Relaxed structures: P-4m2 AlInP2(100) [zincblende (110)] on C2/m As2Te3(201)

7 cells of AlInP2(100) on 3 of As2Te3(201), with [01-2] along [010]; the film is strained by +1.5% and −3.8% in the plane and +0.4% along its normal. The learned potential PET-MAD placed the film on the substrate, for up to three pairs of terminations. DFT then relaxed up to 6 Å on each side of the interface, with the rest of the substrate held and the rest of the film rigid, and the same atoms of each slab alone.

The strained slab of P-4m2 AlInP2(100) [zincblende (110)] alone (35 Al, 35 In and 70 P atoms), relaxed in r2SCAN+rVV10:
140
Lattice="-12.0649 0 0 -2.0108 -12.8839 0 0 0 32" pbc="T T F"
P -11.232 -11.726 6.739
P -5.774 -9.886 6.739
P -12.381 -8.045 6.739
P -6.923 -6.205 6.739
P -1.465 -4.364 6.739
P -8.072 -2.523 6.739
P -2.614 -0.683 6.739
Al -6.218 -12.049 7.455
Al -12.825 -10.209 7.455
Al -7.367 -8.368 7.455
Al -1.909 -6.528 7.455
Al -8.517 -4.687 7.455
Al -3.058 -2.847 7.455
Al -9.665 -1.006 7.455
In -9.921 -11.249 8.885
In -4.464 -9.408 8.885
In -11.071 -7.568 8.885
In -5.613 -5.727 8.885
In -12.22 -3.886 8.885
In -6.762 -2.046 8.885
In -1.304 -0.205 8.885
P -7.813 -12.598 9.069
P -2.356 -10.758 9.069
P -8.962 -8.917 9.069
P -3.505 -7.077 9.069
P -10.112 -5.236 9.069
P -4.654 -3.396 9.069
P -11.261 -1.555 9.069
P -11.308 -11.748 10.989
P -5.851 -9.907 10.989
P -12.458 -8.067 10.989
P -7 -6.226 10.989
P -1.542 -4.386 10.989
P -8.149 -2.545 10.989
P -2.691 -0.705 10.989
Al -6.574 -12.164 11.057
Al -13.18 -10.323 11.057
Al -7.723 -8.483 11.057
Al -2.265 -6.642 11.057
Al -8.872 -4.802 11.057
Al -3.414 -2.961 11.057
Al -10.021 -1.12 11.057
P -7.792 -12.586 13.037
In -9.901 -11.239 13.036
P -2.334 -10.746 13.037
In -4.443 -9.399 13.036
P -8.941 -8.905 13.037
In -11.05 -7.558 13.036
P -3.483 -7.065 13.037
In -5.592 -5.718 13.036
P -10.091 -5.224 13.037
In -12.199 -3.877 13.036
P -4.633 -3.384 13.037
In -6.741 -2.037 13.036
P -11.24 -1.543 13.037
In -1.283 -0.196 13.036
Al -6.587 -12.178 15.044
P -11.338 -11.768 15.044
Al -13.193 -10.337 15.044
P -5.88 -9.927 15.044
Al -7.736 -8.497 15.044
P -12.487 -8.087 15.044
Al -2.277 -6.656 15.044
P -7.029 -6.246 15.044
Al -8.884 -4.816 15.044
P -1.571 -4.406 15.044
Al -3.427 -2.975 15.044
P -8.178 -2.565 15.044
Al -10.034 -1.135 15.044
P -2.72 -0.725 15.044
P -7.792 -12.586 17.052
In -9.901 -11.239 17.052
P -2.334 -10.746 17.052
In -4.443 -9.399 17.052
P -8.941 -8.905 17.052
In -11.05 -7.558 17.052
P -3.483 -7.065 17.052
In -5.592 -5.718 17.052
P -10.091 -5.224 17.052
In -12.199 -3.877 17.052
P -4.633 -3.384 17.052
In -6.741 -2.037 17.052
P -11.24 -1.543 17.052
In -1.283 -0.196 17.052
Al -6.587 -12.178 19.06
P -11.338 -11.768 19.06
Al -13.193 -10.337 19.06
P -5.88 -9.927 19.06
Al -7.736 -8.497 19.06
P -12.487 -8.087 19.06
Al -2.277 -6.656 19.06
P -7.029 -6.246 19.06
Al -8.884 -4.816 19.06
P -1.571 -4.406 19.06
Al -3.427 -2.975 19.06
P -8.178 -2.565 19.06
Al -10.034 -1.135 19.06
P -2.72 -0.725 19.06
In -9.878 -11.234 21.03
In -4.42 -9.393 21.03
In -11.027 -7.553 21.03
In -5.569 -5.712 21.03
In -12.176 -3.872 21.03
In -6.718 -2.031 21.03
In -1.26 -0.191 21.03
P -7.762 -12.583 21.085
P -2.304 -10.743 21.085
P -8.911 -8.902 21.085
P -3.453 -7.061 21.085
P -10.06 -5.221 21.085
P -4.602 -3.38 21.085
P -11.209 -1.54 21.085
Al -6.561 -12.177 23.134
P -11.312 -11.764 23.069
Al -13.168 -10.337 23.134
P -5.854 -9.924 23.069
Al -7.71 -8.496 23.134
P -12.461 -8.083 23.069
Al -2.252 -6.655 23.134
P -7.003 -6.243 23.069
Al -8.859 -4.815 23.134
P -1.545 -4.402 23.069
Al -3.401 -2.974 23.134
P -8.152 -2.562 23.069
Al -10.008 -1.134 23.134
P -2.694 -0.721 23.069
In -9.492 -11.103 24.625
In -4.035 -9.262 24.625
In -10.641 -7.422 24.625
In -5.184 -5.581 24.625
In -11.79 -3.741 24.625
In -6.333 -1.9 24.625
In -0.875 -0.059 24.625
P -7.594 -12.529 25.236
P -2.136 -10.688 25.236
P -8.743 -8.848 25.236
P -3.285 -7.007 25.236
P -9.892 -5.167 25.236
P -4.434 -3.326 25.236
P -11.041 -1.485 25.236

The interface (35 Al, 48 As, 35 In, 70 P and 72 Te atoms), relaxed in r2SCAN+rVV10:
260
Lattice="-12.0649 0 0 -2.0108 -12.8839 0 0 0 56" pbc="T T F"
Te -10.047 -12.171 7.013
Te -6.025 -12.171 7.013
Te -2.004 -12.171 7.013
Te -12.059 -8.785 7.572
Te -8.037 -8.785 7.572
Te -4.016 -8.785 7.572
Te -10.06 -5.152 8.271
Te -6.038 -5.152 8.271
Te -2.016 -5.152 8.271
As -12.053 -1.547 8.316
As -8.032 -1.547 8.316
As -4.01 -1.547 8.316
As -12.067 -11.185 8.857
As -8.045 -11.185 8.857
As -4.023 -11.185 8.857
As -10.057 -8.048 9.452
As -6.035 -8.048 9.452
As -2.014 -8.048 9.452
As -12.061 -4.759 10.053
As -8.04 -4.759 10.053
As -4.018 -4.759 10.053
Te -10.043 -1.137 10.059
Te -6.021 -1.137 10.059
Te -2 -1.137 10.059
Te -10.048 -10.426 10.747
Te -6.026 -10.426 10.747
Te -2.005 -10.426 10.747
Te -12.059 -7.056 11.34
Te -8.038 -7.056 11.34
Te -4.016 -7.056 11.34
Te -10.054 -3.829 12.66
Te -6.032 -3.829 12.66
Te -2.011 -3.829 12.66
Te -12.065 -0.462 13.303
Te -8.043 -0.462 13.303
Te -4.022 -0.462 13.303
As -10.054 -6.161 13.899
As -6.032 -6.161 13.899
As -2.011 -6.161 13.899
Te -12.065 -9.829 14.044
Te -8.043 -9.829 14.044
Te -4.022 -9.829 14.044
As -12.065 -2.903 14.581
As -8.043 -2.903 14.581
As -4.022 -2.903 14.581
As -12.065 -12.614 15.153
As -8.043 -12.614 15.153
As -4.022 -12.614 15.153
Te -12.065 -5.688 15.69
Te -8.043 -5.688 15.69
Te -4.022 -5.688 15.69
As -10.054 -9.356 15.835
As -6.032 -9.356 15.835
As -2.011 -9.356 15.835
Te -10.054 -2.171 16.431
Te -6.032 -2.171 16.431
Te -2.011 -2.171 16.431
Te -10.054 -11.688 17.073
Te -6.032 -11.688 17.073
Te -2.011 -11.688 17.073
Te -12.065 -8.456 18.341
Te -8.043 -8.456 18.341
Te -4.022 -8.456 18.341
Te -10.054 -5.089 18.984
Te -6.032 -5.089 18.984
Te -2.011 -5.089 18.984
As -12.065 -10.788 19.58
As -8.043 -10.788 19.58
As -4.022 -10.788 19.58
Te -12.065 -1.572 19.725
Te -8.043 -1.572 19.725
Te -4.022 -1.572 19.725
As -10.054 -7.53 20.262
As -6.032 -7.53 20.262
As -2.011 -7.53 20.262
As -12.065 -4.357 20.834
As -8.043 -4.357 20.834
As -4.022 -4.357 20.834
Te -10.054 -10.315 21.37
Te -6.032 -10.315 21.37
Te -2.011 -10.315 21.37
As -10.054 -1.099 21.516
As -6.032 -1.099 21.516
As -2.011 -1.099 21.516
Te -12.065 -6.798 22.111
Te -8.043 -6.798 22.111
Te -4.022 -6.798 22.111
Te -10.054 -3.431 22.754
Te -6.032 -3.431 22.754
Te -2.011 -3.431 22.754
Te -12.001 -0.162 24.017
Te -8.051 -0.21 24.032
Te -4.12 -0.151 24.051
Te -3.99 -9.694 24.599
Te -11.999 -9.664 24.741
Te -8.207 -9.69 24.687
Te -10.153 -6.241 25.161
Te -5.825 -6.194 25.174
As -8.045 -2.572 25.318
As -12.069 -2.496 25.27
As -4.068 -2.481 25.307
Te -1.995 -6.156 25.456
As -12.119 -12.176 25.88
As -4.103 -12.124 25.928
As -8.102 -12.079 25.986
As -2.109 -9.071 26.446
As -6.174 -8.913 26.474
As -8.003 -5.42 26.57
As -10.083 -8.857 26.698
As -11.969 -5.612 27.069
Te -10.073 -2.074 27.056
Te -6.052 -2.075 27.11
Te -2.022 -1.992 27.053
As -4.046 -5.795 27.166
Te -2.088 -11.485 27.72
Te -6.022 -11.331 27.753
Te -10.085 -11.277 27.985
Te -4.153 -8.206 28.252
Te -7.897 -7.464 28.349
Te -12.042 -7.77 28.577
P -9.438 -4.488 30.581
P -3.926 -2.561 30.631
P -10.539 -0.725 30.651
P -7.148 -11.805 30.774
P -1.584 -9.886 30.794
P -2.68 -6.138 30.763
In -10.489 -6.731 30.929
In -9.284 -10.596 30.954
P -8.514 -8.254 30.952
In -2.398 -12.168 31.227
In -3.535 -8.425 31.185
In -4.686 -4.822 31.233
In -11.304 -3.007 31.183
In -5.875 -1.205 31.236
Al -8.427 -4.111 32.707
P -4.218 -12.808 32.804
Al -6.091 -11.379 32.816
P -5.328 -9.133 32.792
Al -7.226 -7.764 32.839
P -6.526 -5.496 32.774
P -1.018 -3.58 32.84
Al -2.907 -2.187 32.752
P -7.698 -1.845 32.8
Al -9.553 -0.389 32.787
P -10.853 -11.034 32.851
Al -12.669 -9.538 32.88
P -11.966 -7.284 32.888
Al -1.734 -5.831 32.873
In -2.773 -12.302 34.849
In -9.369 -10.467 34.833
In -3.923 -8.603 34.849
In -5.095 -4.921 34.833
P -9.536 -4.436 34.822
P -4.094 -2.596 34.812
In -6.23 -1.268 34.831
P -10.707 -0.759 34.85
P -7.259 -11.816 34.853
P -1.821 -9.967 34.877
P -8.406 -8.135 34.87
In -10.499 -6.758 34.862
P -2.975 -6.263 34.864
In -11.651 -3.085 34.873
P -4.205 -12.81 36.854
Al -6.061 -11.379 36.854
P -10.812 -10.969 36.854
Al -12.668 -9.539 36.854
P -5.354 -9.129 36.854
Al -7.21 -7.698 36.854
P -11.961 -7.288 36.854
Al -1.752 -5.858 36.854
P -6.503 -5.448 36.854
Al -8.359 -4.017 36.854
P -1.045 -3.607 36.854
Al -2.901 -2.177 36.854
P -7.652 -1.766 36.854
Al -9.508 -0.336 36.854
In -2.769 -12.281 38.862
P -7.267 -11.788 38.863
In -9.376 -10.441 38.862
P -1.809 -9.947 38.863
In -3.918 -8.6 38.862
P -8.416 -8.107 38.863
In -10.525 -6.76 38.862
P -2.958 -6.266 38.863
In -5.067 -4.919 38.862
P -9.565 -4.426 38.863
In -11.674 -3.079 38.862
P -4.107 -2.585 38.863
In -6.216 -1.238 38.862
P -10.714 -0.744 38.863
P -4.205 -12.81 40.87
Al -6.061 -11.379 40.87
P -10.812 -10.969 40.87
Al -12.668 -9.539 40.87
P -5.354 -9.129 40.87
Al -7.21 -7.698 40.87
P -11.961 -7.288 40.87
Al -1.752 -5.858 40.87
P -6.503 -5.448 40.87
Al -8.359 -4.017 40.87
P -1.045 -3.607 40.87
Al -2.901 -2.177 40.87
P -7.652 -1.766 40.87
Al -9.508 -0.336 40.87
In -2.769 -12.281 42.878
P -7.267 -11.788 42.879
In -9.376 -10.441 42.878
P -1.809 -9.947 42.879
In -3.918 -8.6 42.878
P -8.416 -8.107 42.879
In -10.525 -6.76 42.878
P -2.958 -6.266 42.879
In -5.067 -4.919 42.878
P -9.565 -4.426 42.879
In -11.674 -3.079 42.878
P -4.107 -2.585 42.879
In -6.216 -1.238 42.878
P -10.714 -0.744 42.879
P -4.178 -12.791 44.918
Al -6.043 -11.365 44.855
P -10.786 -10.95 44.918
Al -12.65 -9.524 44.855
P -5.327 -9.11 44.918
Al -7.192 -7.684 44.855
P -11.934 -7.269 44.918
Al -1.734 -5.843 44.855
P -6.477 -5.429 44.918
Al -8.341 -4.002 44.855
P -1.019 -3.588 44.918
Al -2.883 -2.162 44.855
P -7.626 -1.748 44.918
Al -9.49 -0.321 44.855
P -7.287 -11.801 46.834
P -1.829 -9.96 46.834
P -8.436 -8.12 46.834
P -2.978 -6.279 46.834
P -9.585 -4.438 46.834
P -4.127 -2.598 46.834
P -10.734 -0.757 46.834
In -2.781 -12.291 47.016
In -9.388 -10.45 47.016
In -3.93 -8.61 47.016
In -10.537 -6.769 47.016
In -5.079 -4.928 47.016
In -11.686 -3.088 47.016
In -6.228 -1.247 47.016
Al -5.697 -11.254 48.451
Al -12.304 -9.413 48.451
Al -6.846 -7.573 48.451
Al -1.388 -5.732 48.451
Al -7.995 -3.892 48.451
Al -2.537 -2.051 48.451
Al -9.144 -0.21 48.451
P -4.102 -12.77 49.15
P -10.709 -10.93 49.15
P -5.251 -9.089 49.15
P -11.858 -7.249 49.15
P -6.4 -5.408 49.15
P -0.942 -3.568 49.15
P -7.549 -1.727 49.15

The strained slab of P-4m2 AlInP2(100) [zincblende (110)] alone (35 Al, 35 In and 70 P atoms), relaxed in r2SCAN+rVV10:
140
Lattice="-12.0649 0 0 -2.0108 -12.8839 0 0 0 32" pbc="T T F"
P -7.043 -11.645 6.758
P -1.585 -9.805 6.758
P -8.192 -7.964 6.758
P -2.734 -6.124 6.758
P -9.341 -4.283 6.758
P -3.883 -2.443 6.758
P -10.49 -0.602 6.758
In -2.346 -12.065 7.348
In -8.953 -10.224 7.348
In -3.495 -8.383 7.348
In -10.102 -6.543 7.348
In -4.644 -4.703 7.348
In -11.251 -2.862 7.348
In -5.793 -1.022 7.348
P -4.158 -12.721 8.921
Al -6.025 -11.296 8.862
P -10.765 -10.881 8.921
Al -12.632 -9.455 8.861
P -5.308 -9.04 8.921
Al -7.174 -7.615 8.862
P -11.914 -7.199 8.921
Al -1.716 -5.774 8.861
P -6.457 -5.359 8.921
Al -8.323 -3.934 8.862
P -0.999 -3.518 8.921
Al -2.865 -2.093 8.862
P -7.606 -1.678 8.921
Al -9.472 -0.252 8.862
P -7.208 -11.7 10.921
P -1.75 -9.859 10.921
P -8.357 -8.019 10.921
P -2.9 -6.178 10.921
P -9.507 -4.338 10.921
P -4.049 -2.497 10.921
P -10.656 -0.657 10.921
In -2.718 -12.191 10.954
In -9.325 -10.351 10.954
In -3.867 -8.51 10.954
In -10.474 -6.67 10.954
In -5.016 -4.829 10.954
In -11.623 -2.989 10.954
In -6.165 -1.148 10.954
P -4.17 -12.721 12.941
Al -6.026 -11.291 12.941
P -10.777 -10.881 12.941
Al -12.633 -9.45 12.941
P -5.319 -9.04 12.941
Al -7.175 -7.61 12.941
P -11.926 -7.2 12.941
Al -1.717 -5.769 12.941
P -6.468 -5.359 12.941
Al -8.324 -3.929 12.941
P -1.01 -3.518 12.941
Al -2.866 -2.088 12.941
P -7.617 -1.678 12.941
Al -9.473 -0.247 12.941
In -2.733 -12.193 14.949
P -7.232 -11.699 14.95
In -9.34 -10.352 14.949
P -1.774 -9.859 14.95
In -3.882 -8.512 14.949
P -8.381 -8.018 14.95
In -10.489 -6.671 14.949
P -2.923 -6.178 14.95
In -5.032 -4.83 14.949
P -9.53 -4.337 14.95
In -11.639 -2.99 14.949
P -4.072 -2.496 14.95
In -6.181 -1.149 14.949
P -10.679 -0.656 14.95
P -4.17 -12.721 16.957
Al -6.026 -11.291 16.957
P -10.777 -10.881 16.957
Al -12.633 -9.45 16.957
P -5.319 -9.04 16.957
Al -7.175 -7.61 16.957
P -11.926 -7.2 16.957
Al -1.717 -5.769 16.957
P -6.468 -5.359 16.957
Al -8.324 -3.929 16.957
P -1.01 -3.518 16.957
Al -2.866 -2.088 16.957
P -7.617 -1.678 16.957
Al -9.473 -0.247 16.957
In -2.733 -12.193 18.965
P -7.232 -11.699 18.966
In -9.34 -10.352 18.965
P -1.774 -9.859 18.966
In -3.882 -8.512 18.965
P -8.381 -8.018 18.966
In -10.489 -6.671 18.965
P -2.923 -6.178 18.966
In -5.032 -4.83 18.965
P -9.53 -4.337 18.966
In -11.639 -2.99 18.965
P -4.072 -2.496 18.966
In -6.181 -1.149 18.965
P -10.679 -0.656 18.966
Al -6.008 -11.276 20.942
Al -12.615 -9.435 20.942
Al -7.157 -7.595 20.942
Al -1.699 -5.754 20.942
Al -8.306 -3.914 20.942
Al -2.848 -2.073 20.942
Al -9.455 -0.233 20.942
P -4.143 -12.702 21.005
P -10.75 -10.862 21.005
P -5.292 -9.021 21.005
P -11.899 -7.181 21.005
P -6.441 -5.34 21.005
P -0.983 -3.499 21.005
P -7.59 -1.659 21.005
P -7.252 -11.712 22.922
P -1.794 -9.871 22.922
P -8.401 -8.031 22.922
P -2.943 -6.19 22.922
P -9.55 -4.35 22.922
P -4.092 -2.509 22.922
P -10.699 -0.669 22.922
In -2.746 -12.202 23.103
In -9.353 -10.362 23.103
In -3.895 -8.521 23.103
In -10.502 -6.681 23.103
In -5.044 -4.84 23.103
In -11.651 -2.999 23.103
In -6.193 -1.159 23.103
Al -5.661 -11.165 24.538
Al -12.268 -9.325 24.538
Al -6.811 -7.484 24.538
Al -1.353 -5.644 24.538
Al -7.96 -3.803 24.538
Al -2.502 -1.962 24.538
Al -9.109 -0.122 24.538
P -4.067 -12.682 25.237
P -10.674 -10.841 25.237
P -5.216 -9.001 25.237
P -11.823 -7.16 25.237
P -6.365 -5.32 25.237
P -0.907 -3.479 25.237
P -7.514 -1.639 25.237
